Relaxed surfaces of La7In3O2 (Cmmm)

Miller indices refer to the conventional cell with roughly a = 5.1 Å, b = 25.2 Å, c = 5.0 Å. A slab's termination, or an adsorbate's site, needn't be the most stable one. Unless it was free, the lattice is the bulk crystal's, which may come from another functional.

A (010) slab (3 In, 7 La and 2 O atoms), relaxed in RPBE:
12
Lattice="5.0202 0 0 0 5.1945 0 0 0 26.0933" pbc="T T F"
La 0 0 7.871
In 2.51 2.597 8.149
O 0 0 10.371
La 2.51 0 10.466
La 0 2.597 10.482
La 0 0 13.047
In 2.51 2.597 13.047
La 2.51 0 15.628
La 0 2.597 15.612
O 0 0 15.723
In 2.51 2.597 17.944
La 0 0 18.222

A (010) slab with N added as an adsorbate (3 In, 7 La, 1 N and 2 O atoms), relaxed in RPBE with the first 7 atoms held:
13
Lattice="5.0202 0 0 0 5.1945 0 0 0 26.0933" pbc="T T F"
La 0 0 6.621
In 2.51 2.597 6.899
O 0 0 9.121
La 2.51 0 9.216
La 0 2.597 9.232
La 0 0 11.797
In 2.51 2.597 11.797
La 5.01 2.62 14.316
La 2.506 0.01 14.534
O 5.018 0.016 14.51
N 2.739 0.333 16.831
In 2.431 2.629 16.76
La 4.95 0.047 17.221

A (010) slab with N added as an adsorbate (3 In, 7 La, 1 N and 2 O atoms), relaxed in RPBE with the first 7 atoms held:
13
Lattice="5.0202 0 0 0 5.1945 0 0 0 26.0933" pbc="T T F"
La 0 0 6.621
In 2.51 2.597 6.899
O 0 0 9.121
La 2.51 0 9.216
La 0 2.597 9.232
La 0 0 11.797
In 2.51 2.597 11.797
La 5.017 2.597 14.32
O 5.009 0 14.493
La 2.498 0 14.56
In 2.449 2.597 16.783
N 2.67 0 16.88
La 4.95 0 17.252

A (010) slab with N added as an adsorbate (3 In, 7 La, 1 N and 2 O atoms), relaxed in RPBE with the first 7 atoms held:
13
Lattice="5.0202 0 0 0 5.1945 0 0 0 26.0933" pbc="T T F"
La 0 0 6.621
In 2.51 2.597 6.899
O 0 0 9.121
La 2.51 0 9.216
La 0 2.597 9.232
La 0 0 11.797
In 2.51 2.597 11.797
La 2.519 5.173 14.347
O 0.003 0.015 14.48
La 0.023 2.598 14.502
N 0.22 2.974 16.751
In 2.519 2.417 16.994
La 0.013 5.09 17.253
